Relaxed structures from a DFT study of a C vacancy near the interface of SiO2 on the polar faces of 4H-SiC

They can include metastable forms and reference structures, such as a clean host or a free molecule. Learned potentials proposed many of the starting structures, and made any amorphous part.

A periodic cell (C181H16O126Si240, charge -1, net moment 1 μB), relaxed in HSE06:
563
Lattice="10.6704 11.089 0 -11.524 11.089 0 -0.8096 0.6209 25.9901" pbc="T T T"
C 4.045 4.629 0.548
C 3.638 15.741 0.508
C -7.93 7.639 0.639
C 4.521 12.741 0.647
C -4.935 6.881 0.712
C -2.804 9.046 0.706
C 8.259 9.034 0.738
C 2.342 10.617 0.694
C -6.592 12.73 0.666
C 0.532 16.408 0.738
C 1.883 2.378 0.787
C -1.087 3.045 0.81
C -4.059 3.904 0.795
C 0.953 5.284 0.756
C -1.909 6.075 0.82
C 6.114 6.871 0.803
C 0.221 8.276 0.768
C -5.786 9.826 0.797
C 5.299 9.81 0.821
C -8.781 10.569 0.777
C -0.665 11.219 0.768
C 10.417 11.2 0.79
C 7.53 12.139 0.759
C -3.565 12.152 0.752
C 1.459 13.496 0.768
C -1.518 14.158 0.808
C -4.506 14.996 0.803
C -2.357 17.181 0.824
C -0.249 19.388 0.826
Si 2.088 8.726 1.049
Si 3.206 13.997 1.233
Si 2.323 16.952 1.175
Si -5.354 5.144 1.3
Si 2.759 5.88 1.254
Si -6.218 8.097 1.344
Si -4.052 10.336 1.282
Si 7.016 10.325 1.303
Si 4.031 11.053 1.348
Si -7.906 13.996 1.262
Si -5.812 16.223 1.337
Si 0.604 3.576 1.406
Si -2.353 4.328 1.406
Si -0.209 6.596 1.438
Si -3.231 7.336 1.353
Si -1.066 9.496 1.364
Si -7.061 11.052 1.374
Si -10.07 11.752 1.401
Si 1.055 11.755 1.364
Si -4.933 13.277 1.371
Si 6.172 13.277 1.365
Si 0.177 14.681 1.395
Si -2.798 15.426 1.403
Si -3.702 18.42 1.39
Si 1.465 19.917 1.358
Si -1.554 20.59 1.4
Si 4.784 8.085 1.451
Si -1.885 12.461 1.505
Si 9.199 12.454 1.518
Si -0.664 17.686 1.455
C 1.953 8.775 3.137
C 2.326 16.937 3.129
C 2.757 5.815 3.198
C -3.214 7.326 3.237
C -6.216 8.077 3.226
C -1.078 9.52 3.247
C -4.053 10.316 3.199
C 7.035 10.314 3.219
C 4.037 11.038 3.238
C 1.056 11.754 3.247
C -7.903 13.98 3.188
C 3.2 13.993 3.163
C -5.8 16.196 3.235
C 5.305 16.208 3.201
C 1.48 19.898 3.245
C 0.622 3.606 3.284
C -2.356 4.36 3.277
C -0.21 6.574 3.294
C 4.903 8.073 3.317
C -7.058 11.037 3.253
C -10.055 11.756 3.28
C -1.916 12.48 3.338
C -4.929 13.244 3.255
C 6.169 13.245 3.25
C 0.195 14.7 3.272
C -2.789 15.453 3.276
C -0.648 17.663 3.306
C -3.644 18.411 3.269
C -1.525 20.611 3.28
C 9.176 12.477 3.352
Si 1.519 7.084 3.834
Si -4.498 8.575 3.836
Si 0.664 9.995 3.818
Si 2.766 12.266 3.847
Si 4.886 14.481 3.845
Si 1.919 15.216 3.82
Si 4.024 17.434 3.825
Si 0.21 1.897 3.934
Si 2.343 4.117 3.852
Si -0.643 4.85 3.897
Si -3.653 5.601 3.855
Si 4.448 6.34 3.866
Si -1.5 7.807 3.879
Si 6.599 8.574 3.873
Si -7.487 9.31 3.871
Si 3.602 9.301 3.859
Si -2.352 10.748 3.891
Si 8.723 10.753 3.915
Si -5.346 11.519 3.867
Si 5.74 11.519 3.866
Si -8.337 12.266 3.869
Si -0.205 12.976 3.914
Si -3.222 13.724 3.895
Si 7.873 13.726 3.899
Si -6.216 14.475 3.865
Si -1.078 15.933 3.899
Si -4.09 16.686 3.874
Si 1.072 18.163 3.856
Si -1.942 18.893 3.906
Si 0.191 21.116 3.892
C -3.652 5.598 5.747
C 1.5 7.077 5.745
C -4.503 8.567 5.736
C 0.637 10.022 5.743
C 4.889 14.473 5.746
C 1.921 15.216 5.733
C 4.03 17.434 5.729
C 0.202 1.896 5.808
C 2.344 4.115 5.761
C -0.649 4.85 5.777
C 4.458 6.339 5.763
C -1.507 7.808 5.765
C 6.603 8.57 5.769
C -7.487 9.304 5.765
C 3.607 9.309 5.766
C -2.365 10.753 5.774
C 8.727 10.756 5.794
C -5.349 11.505 5.76
C 5.745 11.507 5.761
C -8.337 12.258 5.772
C 2.763 12.265 5.754
C -0.219 12.983 5.79
C -3.223 13.721 5.776
C 7.872 13.722 5.779
C -6.21 14.467 5.764
C -1.078 15.937 5.777
C -4.08 16.685 5.765
C 1.071 18.163 5.752
C -1.934 18.896 5.787
C 0.197 21.118 5.786
Si 0.642 3.627 6.39
Si -2.365 4.363 6.372
Si 2.762 5.843 6.388
Si -0.207 6.582 6.364
Si -3.225 7.33 6.356
Si -6.208 8.068 6.368
Si 4.887 8.072 6.376
Si 1.914 8.798 6.382
Si -1.07 9.531 6.38
Si -4.073 10.277 6.391
Si 7.018 10.281 6.408
Si -7.056 11.025 6.393
Si 4.037 11.026 6.388
Si 1.063 11.748 6.384
Si -10.04 11.757 6.41
Si -1.938 12.482 6.378
Si 9.154 12.485 6.392
Si -4.934 13.225 6.382
Si 6.16 13.227 6.377
Si -7.909 13.978 6.401
Si 3.19 13.981 6.381
Si 0.219 14.714 6.376
Si -2.793 15.449 6.378
Si -5.793 16.198 6.376
Si 5.307 16.202 6.357
Si 2.34 16.933 6.381
Si -0.638 17.666 6.375
Si -3.655 18.417 6.378
Si 1.484 19.887 6.392
Si -1.511 20.621 6.407
C -5.368 5.114 8.242
C -0.208 6.583 8.244
C -3.231 7.334 8.233
C 0.646 3.628 8.267
C -2.363 4.359 8.252
C 2.76 5.842 8.288
C -6.207 8.065 8.264
C 4.889 8.067 8.274
C -9.187 8.797 8.283
C 1.911 8.798 8.278
C -1.077 9.536 8.271
C -4.077 10.28 8.284
C 7.017 10.284 8.299
C -7.058 11.021 8.29
C 4.038 11.023 8.288
C -10.042 11.759 8.299
C 1.057 11.756 8.281
C -1.942 12.479 8.253
C 9.152 12.481 8.264
C -4.938 13.214 8.264
C 6.157 13.217 8.262
C -7.907 13.972 8.297
C 3.19 13.975 8.282
C 0.223 14.716 8.255
C -2.789 15.445 8.256
C -5.794 16.2 8.257
C 2.336 16.931 8.279
C -0.634 17.67 8.251
C -3.658 18.421 8.251
C -1.51 20.625 8.291
Si -1.929 6.117 8.819
Si -1.479 14.193 8.845
Si -4.529 14.946 8.84
Si 6.568 14.948 8.833
Si -2.357 17.203 8.829
Si -1.055 3.106 8.852
Si 1.055 5.347 8.912
Si -4.928 6.832 8.883
Si -7.904 7.566 8.914
Si 3.191 7.567 8.916
Si 0.203 8.301 8.894
Si -2.793 9.047 8.893
Si -5.783 9.784 8.918
Si 5.31 9.786 8.924
Si -8.761 10.523 8.916
Si 2.335 10.522 8.91
Si -11.759 11.267 8.912
Si -0.657 11.265 8.898
Si -3.644 12.007 8.912
Si 7.45 12.01 8.92
Si -6.637 12.74 8.944
Si 4.459 12.741 8.937
Si -9.612 13.491 8.929
Si 1.487 13.487 8.915
Si -7.488 15.698 8.922
Si 3.611 15.697 8.913
Si 0.63 16.433 8.908
Si -5.358 17.922 8.893
Si -0.225 19.389 8.903
Si -3.225 20.136 8.908
C -1.043 3.093 10.711
C -1.932 6.12 10.668
C -1.468 14.181 10.706
C -4.538 14.935 10.689
C 6.558 14.937 10.683
C -2.358 17.208 10.675
C 1.053 5.342 10.821
C -4.929 6.83 10.78
C -7.902 7.567 10.819
C 3.195 7.567 10.822
C 0.196 8.294 10.786
C -2.798 9.045 10.789
C -5.785 9.783 10.822
C 5.311 9.785 10.828
C -8.767 10.524 10.804
C 2.33 10.524 10.8
C -11.764 11.274 10.802
C -0.665 11.273 10.791
C -3.642 12.011 10.822
C 7.453 12.013 10.829
C -9.614 13.498 10.834
C 1.484 13.497 10.823
C -7.484 15.697 10.828
C 3.614 15.697 10.82
C 0.628 16.43 10.818
C -5.356 17.919 10.789
C -0.231 19.383 10.792
C -3.227 20.134 10.802
C -6.641 12.738 10.871
C 4.455 12.739 10.867
Si -2.363 4.355 11.088
Si -2.788 15.441 11.089
Si -5.324 5.093 11.383
Si -0.256 6.561 11.391
Si -3.212 7.299 11.378
Si -9.198 8.799 11.415
Si 1.898 8.799 11.413
Si -1.081 9.542 11.386
Si -4.074 10.279 11.432
Si 7.021 10.281 11.44
Si -10.05 11.764 11.407
Si 1.047 11.763 11.401
Si -1.933 12.513 11.447
Si -4.915 13.252 11.45
Si 6.18 13.254 11.448
Si -5.75 16.181 11.388
Si 2.34 16.931 11.449
Si -0.682 17.648 11.395
Si -3.64 18.387 11.388
Si -1.509 20.631 11.395
Si -1.509 1.426 11.454
Si 0.605 3.622 11.456
Si 2.765 5.843 11.453
Si -6.194 8.059 11.458
Si 4.902 8.061 11.463
Si -7.073 10.997 11.478
Si 4.022 10.998 11.477
Si -7.921 13.99 11.501
Si 3.175 13.99 11.494
Si 0.18 14.708 11.451
C -2.358 4.337 12.811
C -2.783 15.425 12.812
C -5.279 5.081 13.263
C -0.285 6.531 13.291
C -3.196 7.268 13.273
C -9.219 8.795 13.289
C 1.877 8.795 13.288
C -1.081 9.557 13.255
C -4.077 10.279 13.32
C 7.02 10.28 13.328
C -10.047 11.766 13.264
C 1.049 11.766 13.259
C -5.705 16.169 13.268
C -0.711 17.618 13.295
C -3.622 18.356 13.282
C -1.507 20.645 13.264
C -1.514 1.452 13.43
C 0.563 3.626 13.408
C 2.784 5.858 13.357
C -6.179 8.053 13.399
C 4.919 8.054 13.405
C -7.077 10.978 13.401
C 4.018 10.979 13.399
C -1.94 12.54 13.423
C -4.901 13.265 13.381
C 6.194 13.266 13.381
C 0.138 14.712 13.404
C 2.358 16.946 13.353
C -7.941 14.01 13.463
C 3.154 14.01 13.457
Si -0.904 4.793 13.839
Si -3.459 5.436 13.784
Si -1.502 7.813 13.834
Si -1.329 15.879 13.839
Si -3.884 16.523 13.788
Si -1.927 18.901 13.843
Si -2.742 2.881 13.87
Si -6.543 6.297 13.915
Si 4.555 6.297 13.918
Si 1.42 7.071 13.889
Si -4.434 8.525 13.947
Si -10.479 10.045 13.88
Si 0.617 10.045 13.876
Si -2.368 10.774 13.918
Si 8.729 10.774 13.927
Si -3.166 13.968 13.869
Si 0.995 18.159 13.889
Si 0.225 1.873 13.989
Si 2.245 4.196 14.04
Si 6.664 8.525 13.957
Si -7.543 9.213 14.028
Si 3.554 9.214 14.029
Si -5.355 11.517 13.961
Si 5.74 11.518 13.963
Si -8.363 12.235 13.959
Si 2.733 12.235 13.956
Si -0.202 12.96 13.987
Si -6.174 14.503 13.959
Si 4.92 14.503 13.954
Si 1.818 15.284 14.036
C -2.379 4.409 15.127
C -2.801 15.493 15.128
H 1.258 7.143 15.336
H 0.835 18.231 15.336
O -6.309 6.16 15.544
O 4.79 6.16 15.547
O -1.561 7.943 15.464
O -10.429 10.214 15.525
O 0.667 10.212 15.52
O -2.365 10.511 15.549
O -1.983 19.031 15.473
O 0.428 1.658 15.649
O -4.11 8.559 15.577
O 6.993 8.559 15.587
O -7.779 8.936 15.645
O 3.319 8.938 15.646
O 8.736 10.51 15.557
O -5.468 11.531 15.578
O 5.623 11.53 15.579
O -8.572 12.114 15.589
O 2.521 12.116 15.586
O -0.003 12.742 15.648
O -6.013 14.718 15.589
O 5.078 14.716 15.585
O 1.986 4.483 15.656
O 1.557 15.573 15.651
Si -2.615 9 16.109
Si -3.036 20.09 16.121
H -2.397 4.45 16.212
Si -9.997 11.632 16.214
Si 1.099 11.629 16.212
H -2.818 15.533 16.213
Si -6.345 16.002 16.515
Si 4.748 16 16.511
H -0.708 1.771 17.072
Si 2.392 5.134 17.092
O 2.435 6.748 17.082
Si -8.041 8.246 17.104
Si 3.069 8.243 17.105
Si -5.319 11.843 17.14
Si 5.78 11.833 17.142
H -1.14 12.846 17.086
Si 1.962 16.222 17.088
O 2.003 17.837 17.083
O -4.087 12.867 17.315
O 7.01 12.859 17.314
O -7.652 15.659 17.399
O 3.441 15.657 17.395
O -4.842 5.269 17.65
O -2.362 8.94 17.675
O 4.449 12.54 17.749
O -6.65 12.56 17.737
O -5.264 16.366 17.651
O -2.777 20.034 17.689
O -6.591 8.196 17.798
O 4.529 8.179 17.781
O -9.877 11.495 17.814
O 1.22 11.487 17.812
O -1.09 1.55 17.929
O -5.053 10.411 17.861
O 6.058 10.401 17.856
O -1.524 12.636 17.946
O -9.043 9.094 18.052
O 2.075 9.093 18.059
O 1.501 4.594 18.328
O 1.071 15.679 18.323
Si 8.168 13.24 18.373
Si -2.933 13.253 18.378
O -2.407 3.772 18.499
O -2.819 14.874 18.496
Si -5.541 9.074 18.636
Si 5.564 9.066 18.631
O -2.175 6.473 18.691
O -2.588 17.57 18.702
Si -2.736 7.979 18.912
Si -9.629 10.32 18.932
Si 1.465 10.313 18.934
Si -3.143 19.077 18.933
O -4.345 8.061 19.014
O -4.753 19.165 19.041
Si -6.987 13.31 19.138
Si 4.108 13.295 19.146
Si -5.24 5.027 19.243
Si -5.659 16.127 19.245
O -8.546 13.702 19.277
O 2.55 13.695 19.269
O -6.056 14.576 19.411
O 5.041 14.562 19.411
Si -2.425 5.068 19.472
Si -2.84 16.163 19.478
O 0.046 10.015 19.633
Si 1.447 14.801 19.648
Si 1.869 3.715 19.655
H -6.706 17.027 19.718
H 4.378 17.011 19.713
O -0.368 21.116 19.652
O 7.743 12.531 19.763
O -3.379 12.57 19.773
O 4.834 9.549 19.97
O -6.236 9.558 19.996
O -3.897 5.225 20.123
O -8.59 10.652 20.15
O -4.314 16.316 20.126
O 0.51 3.006 20.173
O -2.091 8.601 20.234
O 2.492 10.648 20.162
O 0.091 14.098 20.181
O 4.504 12.243 20.294
O -6.578 12.253 20.276
O -2.476 19.677 20.259
O -1.332 4.845 20.628
O -1.747 15.941 20.638
Si -7.045 10.768 20.672
Si 4.042 10.751 20.676
Si -1.042 9.691 20.785
Si -1.436 20.775 20.815
O 2.409 4.652 20.888
O 1.998 15.744 20.873
Si -0.537 3.591 21.277
O -1.881 10.983 21.274
O 9.238 10.968 21.308
Si 8.234 12.242 21.269
Si -2.873 12.263 21.271
Si -0.95 14.687 21.287
O -1.575 2.452 21.718
O 1.009 6.679 21.748
O -1.994 13.551 21.724
O 0.628 17.778 21.779
O -0.301 8.997 22.035
O -0.655 20.101 22.062
Si 1.613 5.238 22.185
O 4.546 10.645 22.211
O -6.586 10.695 22.223
O -4.195 12.044 22.198
O 6.91 12.022 22.185
Si 1.225 16.323 22.184
O 0.379 4.198 22.479
O -0.023 15.301 22.483
Si 0.143 7.627 22.739
Si -0.226 18.728 22.773
Si 5.616 11.536 23.059
Si -5.489 11.556 23.071
O -1.161 6.762 23.207
O -1.558 17.905 23.228
O 2.454 5.463 23.54
O 2.112 16.55 23.516
O -6.328 12.692 23.823
O 4.758 12.669 23.784
O 1.072 7.963 24
O 0.734 19.018 24.048
O -2.265 4.451 24.137
O 2.308 10.267 24.108
O -2.737 15.602 24.149
O -1.376 2.011 24.34
O -6.024 6.053 24.307
O -7.158 8.239 24.293
O -4.421 8.293 24.294
O -8.733 10.145 24.348
O -2.392 10.426 24.343
O -4.937 10.696 24.308
O 6.175 10.73 24.325
O -0.021 11.381 24.304
O 2.184 12.831 24.348
O -1.821 13.17 24.332
O -7.388 14.843 24.28
O 3.815 14.844 24.26
O -6.595 17.218 24.313
O 6.499 8.314 24.365
O -11.111 11.26 24.363
O -8.908 12.706 24.395
O -2.833 21.441 24.384
Si -1.512 5.872 24.503
Si -1.964 17.01 24.506
Si 3.611 5.213 24.65
Si 3.278 16.289 24.618
O 3.676 8.256 24.703
Si 3.673 13.342 24.749
Si -5.776 7.561 24.837
Si -8.658 8.594 24.784
Si -3.78 9.715 24.847
Si 1.497 11.45 24.835
Si -7.452 13.334 24.771
Si 2.142 8.819 24.867
Si 7.264 9.691 24.883
Si -9.609 11.351 24.927
Si 9.61 11.615 24.919
Si -1.479 11.685 24.897
Si 5.148 7.599 24.961
Si -2.313 3.116 25.081
Si -2.764 14.253 25.081
O -0.103 5.687 25.324
O -0.555 16.79 25.318
O -2.567 6.749 25.373
O 6.995 13.246 25.371
O -4.112 13.272 25.368
O -2.993 17.919 25.378
H 0.994 3.011 25.683
H -4.837 4.507 25.691
H -0.718 8.81 25.673
H 4.446 10.399 25.721
H -6.628 10.459 25.695
H 0.57 14.133 25.665
H -5.303 15.615 25.698
H -1.085 19.963 25.723
